Relaxed structures: Pm-3m TiIr3(110) on P-43m Cu3NbSe4(110)

2 cells of TiIr3(110) on 1 of Cu3NbSe4(110), with [1-10] along [001]; the film is strained by +3.5% and +3.5% in the plane and −1.5% along its normal. The learned potential PET-MAD placed the film on the substrate, for up to three pairs of terminations. DFT then relaxed up to 6 Å on each side of the interface, with the rest of the substrate held and the rest of the film rigid, and the same atoms of each slab alone.

The interface (18 Cu, 30 Ir, 6 Nb, 24 Se and 10 Ti atoms), relaxed in r2SCAN+rVV10:
88
Lattice="5.6223 0 0 0 7.9511 0 0 0 50.4" pbc="T T F"
Se 4.296 0.237 7.3
Cu 3.053 2.118 7.794
Cu 0.006 0.035 9.318
Se 1.396 5.998 9.271
Nb 2.812 7.944 9.27
Se 1.383 2.058 9.409
Cu 2.852 1.959 11.33
Se 4.225 3.978 11.286
Cu 2.759 5.951 11.267
Se 4.208 7.911 11.284
Se 1.397 1.975 13.282
Cu 0 3.976 13.282
Nb 2.811 3.976 13.282
Se 1.397 5.976 13.282
Se 4.226 0 15.257
Cu 2.811 1.988 15.27
Se 4.226 3.976 15.282
Cu 2.811 5.963 15.27
Cu 0 0 17.257
Nb 2.811 0 17.257
Se 1.397 2 17.257
Se 1.397 5.951 17.257
Cu 2.811 1.988 19.245
Se 4.226 3.976 19.233
Cu 2.811 5.963 19.245
Se 4.226 0 19.258
Se 1.397 1.975 21.233
Cu 0 3.976 21.233
Nb 2.811 3.976 21.233
Se 1.397 5.976 21.233
Se 4.226 0 23.208
Cu 2.811 1.988 23.221
Se 4.226 3.976 23.233
Cu 2.811 5.963 23.221
Cu 0 0 25.209
Nb 2.811 0 25.209
Se 1.397 2 25.209
Se 1.397 5.951 25.209
Cu 2.822 2.014 27.212
Cu 2.827 5.927 27.207
Se 4.219 7.947 27.179
Se 4.054 3.968 27.718
Se 0.994 2.023 28.808
Se 0.996 5.892 28.806
Nb 2.553 3.958 29.853
Cu 5.292 3.956 29.872
Cu 0.967 7.931 30.066
Se 3.863 7.931 30.279
Ir 3.951 2.134 31.323
Ir 1.119 2.178 31.314
Ir 1.119 5.734 31.314
Ir 3.951 5.778 31.324
Ir 2.439 7.931 32.466
Ir 2.537 3.955 32.678
Ti 5.363 3.955 32.695
Ti 5.357 7.932 32.701
Ir 1.095 1.927 33.938
Ir 1.094 5.984 33.938
Ir 3.917 1.94 33.951
Ir 3.917 5.971 33.951
Ti 2.507 3.955 35.342
Ir 5.315 3.955 35.299
Ti 2.521 7.931 35.267
Ir 5.325 7.931 35.297
Ir 1.112 1.969 36.618
Ir 3.925 1.967 36.619
Ir 1.112 5.944 36.618
Ir 3.925 5.942 36.619
Ir 2.517 3.957 37.956
Ti 5.329 3.955 37.956
Ir 2.517 7.933 37.956
Ti 5.329 7.931 37.956
Ir 1.118 1.967 39.312
Ir 3.921 1.967 39.313
Ir 1.118 5.942 39.312
Ir 3.921 5.942 39.313
Ti 2.514 3.957 40.59
Ir 5.333 3.957 40.609
Ti 2.514 7.933 40.59
Ir 5.333 7.932 40.609
Ir 1.107 1.966 42.047
Ir 3.938 1.966 42.041
Ir 1.107 5.942 42.047
Ir 3.938 5.941 42.041
Ir 2.522 3.953 43.102
Ti 5.33 3.959 43.074
Ir 2.522 7.928 43.102
Ti 5.33 7.934 43.074

The strained slab of Pm-3m TiIr3(110) alone (30 Ir and 10 Ti atoms), relaxed in r2SCAN+rVV10:
40
Lattice="5.6223 0 0 0 7.9511 0 0 0 25.6" pbc="T T F"
Ir 1.018 1.963 6.96
Ir 3.993 1.963 6.96
Ir 1.018 5.939 6.96
Ir 3.993 5.939 6.96
Ir 2.503 3.951 8.175
Ti 5.312 3.952 8.191
Ir 2.503 7.926 8.175
Ti 5.312 7.927 8.191
Ir 1.12 1.963 9.508
Ir 3.888 1.963 9.508
Ir 1.12 5.939 9.508
Ir 3.888 5.938 9.508
Ti 2.503 3.951 10.861
Ir 5.315 3.951 10.86
Ti 2.503 7.927 10.861
Ir 5.315 7.926 10.86
Ir 1.098 1.964 12.171
Ir 3.91 1.962 12.173
Ir 1.098 5.939 12.171
Ir 3.91 5.938 12.173
Ir 2.502 3.952 13.51
Ti 5.314 3.95 13.51
Ir 2.502 7.928 13.51
Ti 5.314 7.926 13.51
Ir 1.103 1.962 14.866
Ir 3.907 1.962 14.866
Ir 1.103 5.938 14.866
Ir 3.907 5.937 14.866
Ti 2.499 3.952 16.143
Ti 2.499 7.928 16.143
Ir 5.318 3.952 16.163
Ir 5.318 7.927 16.163
Ir 1.092 1.962 17.601
Ir 3.923 1.961 17.595
Ir 1.092 5.937 17.601
Ir 3.923 5.936 17.595
Ti 5.315 3.954 18.628
Ti 5.315 7.929 18.628
Ir 2.508 3.948 18.656
Ir 2.508 7.924 18.656

The interface (18 Cu, 30 Ir, 6 Nb, 24 Se and 10 Ti atoms), relaxed in r2SCAN+rVV10:
88
Lattice="5.6223 0 0 0 7.9511 0 0 0 50.4" pbc="T T F"
Se 4.296 0.237 7.258
Cu 3.053 2.118 7.752
Se 1.396 5.998 9.229
Nb 2.812 7.944 9.228
Cu 0.006 0.035 9.276
Se 1.383 2.058 9.367
Se 4.225 3.978 11.243
Cu 2.759 5.951 11.225
Se 4.208 7.911 11.242
Cu 2.852 1.959 11.287
Se 1.397 1.975 13.24
Cu 0 3.976 13.24
Nb 2.811 3.976 13.24
Se 1.397 5.976 13.24
Se 4.226 0 15.215
Cu 2.811 1.988 15.227
Se 4.226 3.976 15.24
Cu 2.811 5.963 15.227
Cu 0 0 17.215
Nb 2.811 0 17.215
Se 1.397 2 17.215
Se 1.397 5.951 17.215
Se 4.226 0 19.215
Cu 2.811 1.988 19.203
Se 4.226 3.976 19.19
Cu 2.811 5.963 19.203
Se 1.397 1.975 21.191
Cu 0 3.976 21.191
Nb 2.811 3.976 21.191
Se 1.397 5.976 21.191
Se 4.226 0 23.166
Cu 2.811 1.988 23.178
Se 4.226 3.976 23.191
Cu 2.811 5.963 23.178
Cu 0 0 25.166
Nb 2.811 0 25.166
Se 1.397 2 25.166
Se 1.397 5.951 25.166
Se 4.23 7.95 27.128
Cu 2.846 2.049 27.163
Cu 2.848 5.9 27.161
Se 4.172 3.973 27.625
Se 1.124 2.014 28.87
Se 1.128 5.927 28.873
Nb 2.721 3.966 29.765
Cu 5.314 3.973 29.818
Cu 2.027 7.947 29.999
Se 4.513 7.946 30.233
Ir 3.418 1.968 31.286
Ir 3.418 5.973 31.286
Ti 0.641 1.961 31.415
Ti 0.642 5.98 31.416
Ir 1.961 3.971 32.502
Ir 4.859 3.971 32.478
Ir 2.021 7.946 32.6
Ir 4.888 7.946 32.665
Ir 0.643 2.002 33.95
Ti 3.446 2.014 33.956
Ir 0.643 5.939 33.951
Ti 3.446 5.927 33.955
Ir 4.812 3.971 35.223
Ir 2.071 3.97 35.253
Ir 2.057 7.946 35.265
Ir 4.817 7.946 35.281
Ti 0.641 1.981 36.603
Ir 3.451 1.984 36.602
Ti 0.641 5.957 36.603
Ir 3.451 5.959 36.602
Ir 2.048 3.969 37.941
Ir 4.857 3.97 37.94
Ir 2.048 7.944 37.941
Ir 4.857 7.946 37.94
Ir 0.641 1.983 39.27
Ti 3.451 1.984 39.298
Ir 0.641 5.959 39.27
Ti 3.451 5.96 39.298
Ir 2.036 3.972 40.612
Ir 4.869 3.967 40.611
Ir 2.036 7.947 40.612
Ir 4.869 7.942 40.611
Ti 0.645 1.99 41.972
Ir 3.453 1.984 41.987
Ti 0.645 5.965 41.972
Ir 3.453 5.959 41.987
Ir 1.989 3.97 43.17
Ir 4.926 3.974 43.167
Ir 1.989 7.946 43.17
Ir 4.926 7.949 43.167

The strained slab of Pm-3m TiIr3(110) alone (30 Ir and 10 Ti atoms), relaxed in r2SCAN+rVV10:
40
Lattice="5.6223 0 0 0 7.9511 0 0 0 25.6" pbc="T T F"
Ti 0.688 1.983 6.964
Ir 3.499 1.981 6.973
Ti 0.688 5.958 6.964
Ir 3.499 5.957 6.973
Ir 2.092 3.969 8.023
Ir 4.906 3.969 8.022
Ir 2.092 7.945 8.023
Ir 4.906 7.945 8.022
Ir 0.688 1.981 9.419
Ir 0.688 5.957 9.419
Ti 3.498 1.983 9.471
Ti 3.498 5.959 9.471
Ir 2.106 3.97 10.739
Ir 4.891 3.97 10.739
Ir 2.106 7.946 10.739
Ir 4.891 7.946 10.739
Ti 0.687 1.981 12.09
Ir 3.497 1.983 12.089
Ti 0.687 5.957 12.09
Ir 3.497 5.959 12.089
Ir 2.094 3.969 13.428
Ir 4.904 3.97 13.427
Ir 2.094 7.944 13.428
Ir 4.904 7.946 13.427
Ir 0.688 1.983 14.757
Ti 3.497 1.984 14.785
Ir 0.688 5.958 14.757
Ti 3.497 5.96 14.785
Ir 2.083 3.971 16.099
Ir 4.916 3.966 16.098
Ir 2.083 7.947 16.099
Ir 4.916 7.942 16.098
Ti 0.691 1.99 17.459
Ir 3.5 1.983 17.474
Ti 0.691 5.965 17.459
Ir 3.5 5.959 17.474
Ir 2.036 3.97 18.657
Ir 4.973 3.973 18.654
Ir 2.036 7.946 18.657
Ir 4.973 7.949 18.654
